Relaxed surfaces of SrAu11In (C2/m)

Miller indices refer to the conventional cell with roughly a = 5.7 Å, b = 13.1 Å, c = 7.6 Å, beta = 110.1°. A slab's termination, or an adsorbate's site, needn't be the most stable one. Unless it was free, the lattice is the bulk crystal's, which may come from another functional.

A (110) slab (22 Au, 2 In and 2 Sr atoms), relaxed in r2SCAN with the first 11 atoms held:
26
Lattice="7.0437 0 0 1.0445 7.4742 0 0 0 23.7983" pbc="T T F"
Au 1.533 6.756 11.049
Au 3.109 0.423 11.14
Sr 3.631 4.16 11.14
Au 7.153 4.16 11.14
Au 5.729 1.564 11.232
Au 1.226 2.055 12.566
Au 5.74 6.168 12.775
Au 1.239 4.967 13.526
Au 3.795 1.696 13.621
Au 6.039 3.331 13.573
In 3.039 7.068 13.573
Au 3.674 4.159 8.09
In 4.103 1.372 8.39
Au 6.653 0.409 8.604
Au 3.244 6.887 8.588
Au 6.131 3.203 8.71
Au 1.191 5.058 8.683
Au 1.651 2.264 9.345
Au 5.72 6.008 9.463
Au 3.799 4.655 14.715
Au 5.916 0.31 14.947
Au 6.376 5.124 15.845
Sr 1.359 2.575 15.868
Au 1.915 6.321 16.024
Au 3.347 0.094 16.102
Au 4.95 2.602 16.104

A (110) slab (22 Au, 2 In and 2 Sr atoms), relaxed in r2SCAN with the first 13 atoms held:
26
Lattice="7.0437 0 0 1.0445 7.4742 0 0 0 23.7983" pbc="T T F"
Au 3.674 4.159 6.84
In 4.103 1.372 7.14
Au 3.244 6.887 7.338
Au 6.653 0.409 7.354
Au 1.191 5.058 7.433
Au 6.131 3.203 7.46
Au 1.651 2.264 8.095
Au 5.72 6.008 8.213
Au 1.533 6.756 9.799
Au 3.109 0.423 9.89
Sr 3.631 4.16 9.89
Au 7.153 4.16 9.89
Au 5.729 1.564 9.982
Au 6.03 6.343 11.268
Au 1.143 1.997 11.358
Au 1.455 4.795 12.237
In 3.093 7.013 12.239
Au 3.766 1.826 12.257
Au 6.023 3.426 12.406
Au 6.134 0.651 13.345
Au 3.893 4.799 13.63
Au 6.502 5.51 14.261
Sr 1.397 2.62 14.63
Au 3.482 0.051 14.746
Au 1.941 6.577 14.717
Au 4.684 2.515 14.858

A (110) slab (22 Au, 2 In and 2 Sr atoms), relaxed in r2SCAN with the first 13 atoms held:
26
Lattice="7.0437 0 0 1.0445 7.4742 0 0 0 23.7983" pbc="T T F"
Au 3.347 0.094 6.446
Au 4.95 2.602 6.445
Au 1.915 6.321 6.524
Sr 1.359 2.575 6.68
Au 6.376 5.124 6.703
Au 5.916 0.31 7.601
Au 3.799 4.655 7.834
Au 3.795 1.696 8.927
Au 6.039 3.331 8.975
Au 1.239 4.967 9.022
In 3.039 7.068 8.975
Au 5.74 6.168 9.773
Au 1.226 2.055 9.982
Au 5.724 1.498 11.133
Au 1.416 6.654 11.249
Sr 3.599 4.129 11.285
Au 3.188 0.417 11.448
Au 7.008 4.184 11.467
Au 1.544 2.04 13.131
Au 6.49 0.118 13.712
Au 3.047 6.609 13.695
Au 6.032 2.874 13.772
Au 1.075 4.766 13.931
Au 5.561 5.656 13.871
In 3.97 1.049 14.149
Au 3.537 3.801 14.347

A (110) slab with CO2H added as an adsorbate (22 Au, 1 C, 1 H, 2 In, 2 O and 2 Sr atoms), relaxed in r2SCAN with the first 13 atoms held:
30
Lattice="7.0437 0 0 1.0445 7.4742 0 0 0 23.7983" pbc="T T F"
Au 3.674 4.159 6.84
In 4.103 1.372 7.14
Au 3.244 6.887 7.338
Au 6.653 0.409 7.354
Au 1.191 5.058 7.433
Au 6.131 3.203 7.46
Au 1.651 2.264 8.095
Au 5.72 6.008 8.213
Au 1.533 6.756 9.799
Au 3.109 0.423 9.89
Sr 3.631 4.16 9.89
Au 7.153 4.16 9.89
Au 5.729 1.564 9.982
Au 6.003 6.339 11.207
Au 1.174 1.966 11.301
Au 1.397 4.817 12.212
In 3.18 6.982 12.24
Au 6.032 3.353 12.37
Au 3.685 1.868 12.488
Au 6.237 0.645 13.157
Au 3.834 4.615 13.509
Au 6.376 5.606 14.057
Au 1.878 6.435 14.621
Sr 1.309 2.634 14.805
Au 4.406 7.465 14.753
Au 4.826 2.412 14.942
C 5.766 2.61 16.746
O 6.999 2.678 16.866
O 5.023 2.681 17.855
H 5.636 2.785 18.605

A (110) slab with CO2H added as an adsorbate (22 Au, 1 C, 1 H, 2 In, 2 O and 2 Sr atoms), relaxed in r2SCAN with the first 13 atoms held:
30
Lattice="7.0437 0 0 1.0445 7.4742 0 0 0 23.7983" pbc="T T F"
Au 3.674 4.159 6.84
In 4.103 1.372 7.14
Au 3.244 6.887 7.338
Au 6.653 0.409 7.354
Au 1.191 5.058 7.433
Au 6.131 3.203 7.46
Au 1.651 2.264 8.095
Au 5.72 6.008 8.213
Au 1.533 6.756 9.799
Au 3.109 0.423 9.89
Sr 3.631 4.16 9.89
Au 7.153 4.16 9.89
Au 5.729 1.564 9.982
Au 1.199 1.993 11.241
Au 6.087 6.413 11.247
Au 1.35 4.823 12.228
In 3.082 7.016 12.237
Au 3.699 1.838 12.369
Au 6.098 3.193 12.462
Au 3.861 4.644 13.306
Au 5.887 0.64 13.643
Au 6.377 5.434 14.161
Au 1.837 6.524 14.641
Sr 1.317 2.553 14.74
Au 4.402 7.4 14.726
Au 4.619 2.598 15.063
C 3.616 3.371 16.683
O 2.392 3.304 16.804
H 5.206 4.046 17.425
O 4.269 4.016 17.656

A (110) slab with CO2H added as an adsorbate (22 Au, 1 C, 1 H, 2 In, 2 O and 2 Sr atoms), relaxed in r2SCAN with the first 13 atoms held:
30
Lattice="7.0437 0 0 1.0445 7.4742 0 0 0 23.7983" pbc="T T F"
Au 3.674 4.159 6.84
In 4.103 1.372 7.14
Au 3.244 6.887 7.338
Au 6.653 0.409 7.354
Au 1.191 5.058 7.433
Au 6.131 3.203 7.46
Au 1.651 2.264 8.095
Au 5.72 6.008 8.213
Au 1.533 6.756 9.799
Au 3.109 0.423 9.89
Sr 3.631 4.16 9.89
Au 7.153 4.16 9.89
Au 5.729 1.564 9.982
Au 6.04 6.357 11.221
Au 1.214 2.008 11.274
Au 1.44 4.756 12.225
In 3.027 7.027 12.241
Au 3.779 1.76 12.354
Au 6.08 3.316 12.401
Au 6.253 0.627 13.262
Au 3.916 4.708 13.415
Au 6.466 5.551 14.086
Au 1.934 6.449 14.697
Au 4.484 7.415 14.68
Au 4.713 2.444 14.825
Sr 1.402 2.618 14.806
O 7.146 2.835 16.739
O 4.916 2.791 16.987
C 6.092 2.909 17.413
H 6.186 3.097 18.495
